Relaxed point defects in Lu6Zr26C31 (Pm-3m)

Each is one defect in a periodic cell, named by the atoms that it adds and removes. Nearby atoms may have rearranged, and its site needn't be the most stable one. Unless it was free, the lattice is the bulk crystal's, which may come from another functional.

One interstitial H atom (C31HLu6Zr26), relaxed in r2SCAN with the lattice free:
64
Lattice="9.4704 0 0 0 9.4704 0 0 0 9.4704" pbc="T T T"
C 2.384 0 2.384
Zr 4.732 0 2.368
C 7.081 0 2.384
Lu 9.468 0 2.437
Zr 2.366 2.369 2.366
C 4.732 2.37 2.367
Zr 7.099 2.369 2.366
C 9.468 2.387 2.384
C 2.367 4.736 2.367
Zr 4.732 4.736 2.363
C 7.098 4.736 2.367
Zr 9.468 4.736 2.368
Zr 2.366 7.102 2.366
C 4.732 7.101 2.367
Zr 7.099 7.102 2.366
C 9.468 7.084 2.384
Zr 2.368 0 4.732
C 4.732 0 4.732
Zr 7.097 0 4.732
C 9.468 0 4.732
C 2.367 2.37 4.732
Zr 4.732 2.366 4.732
C 7.098 2.37 4.732
Zr 9.468 2.371 4.732
Zr 2.363 4.736 4.732
C 4.732 4.736 4.732
Zr 7.102 4.736 4.732
C 9.468 4.736 4.732
C 2.367 7.101 4.732
Zr 4.732 7.105 4.732
C 7.098 7.101 4.732
Zr 9.468 7.1 4.732
Lu 9.468 0 7.027
C 2.384 0 7.08
Zr 4.732 0 7.097
C 7.081 0 7.08
Zr 2.366 2.369 7.099
C 4.732 2.37 7.098
Zr 7.099 2.369 7.099
C 9.468 2.387 7.08
C 2.367 4.736 7.098
Zr 4.732 4.736 7.101
C 7.098 4.736 7.098
Zr 9.468 4.736 7.097
Zr 2.366 7.102 7.099
C 4.732 7.101 7.098
Zr 7.099 7.102 7.099
C 9.468 7.084 7.08
Lu 2.438 0 9.467
C 4.732 0 9.467
Lu 7.027 0 9.467
H 9.468 0 9.467
C 2.384 2.387 9.467
Zr 4.732 2.371 9.467
C 7.081 2.387 9.467
Lu 9.468 2.441 9.467
Zr 2.368 4.736 9.467
C 4.732 4.736 9.467
Zr 7.097 4.736 9.467
C 9.468 4.736 9.467
Lu 9.468 7.03 9.467
C 2.384 7.084 9.467
Zr 4.732 7.1 9.467
C 7.081 7.084 9.467
